Relaxed structures from a DFT study of the reaction CH3C(C)CHC(C)CH3* → CH3C(C)CHC(C)CH2* + H* on Ru(0001) precovered with 3.9 O per nm²

They can include metastable forms and reference structures, such as a clean host or a free molecule. Learned potentials proposed many of the starting structures, and made any amorphous part.

A slab (O4Ru64), relaxed in rev-vdW-DF2 with the first 32 atoms held:
68
Lattice="10.8425 0 0 -5.4212 9.3898 0 0 0 25" pbc="T T F"
Ru 0 1.565 6
Ru 2.711 1.565 6
Ru 5.421 1.565 6
Ru 8.132 1.565 6
Ru -1.355 3.912 6
Ru 1.355 3.912 6
Ru 4.066 3.912 6
Ru 6.777 3.912 6
Ru -2.711 6.26 6
Ru 0 6.26 6
Ru 2.711 6.26 6
Ru 5.421 6.26 6
Ru -4.066 8.607 6
Ru -1.355 8.607 6
Ru 1.355 8.607 6
Ru 4.066 8.607 6
Ru 1.355 0.783 8.138
Ru 4.066 0.783 8.138
Ru 6.777 0.783 8.138
Ru 9.487 0.783 8.138
Ru 0 3.13 8.138
Ru 2.711 3.13 8.138
Ru 5.421 3.13 8.138
Ru 8.132 3.13 8.138
Ru -1.355 5.477 8.138
Ru 1.355 5.477 8.138
Ru 4.066 5.477 8.138
Ru 6.777 5.477 8.138
Ru -2.711 7.825 8.138
Ru 0 7.825 8.138
Ru 2.711 7.825 8.138
Ru 5.421 7.825 8.138
Ru 2.72 1.563 10.234
Ru 0.006 1.545 10.293
Ru 5.419 1.548 10.305
Ru 8.142 1.57 10.252
Ru -1.374 3.912 10.279
Ru 1.374 3.91 10.273
Ru 4.048 3.916 10.301
Ru 6.797 3.919 10.262
Ru -2.718 6.244 10.278
Ru 2.709 6.246 10.268
Ru 0.008 6.258 10.272
Ru 5.437 6.253 10.251
Ru -4.079 8.619 10.291
Ru -1.344 8.616 10.276
Ru 1.345 8.608 10.27
Ru 4.083 8.612 10.292
Ru -0.021 3.177 12.309
Ru 1.369 5.447 12.332
Ru -1.332 5.494 12.329
Ru -2.682 7.78 12.31
Ru -0.022 7.844 12.333
Ru 2.668 7.797 12.306
Ru 1.285 0.741 12.4
Ru 4.151 0.739 12.393
Ru 6.712 0.711 12.388
Ru 9.57 0.73 12.394
Ru 5.398 3.119 12.377
Ru 2.713 3.218 12.391
Ru 8.155 3.169 12.437
Ru 3.969 5.458 12.388
Ru 6.828 5.48 12.439
Ru 5.419 7.915 12.393
O 2.717 1.565 13.526
O 8.162 1.454 13.555
O 6.71 3.871 13.649
O 5.342 6.328 13.556
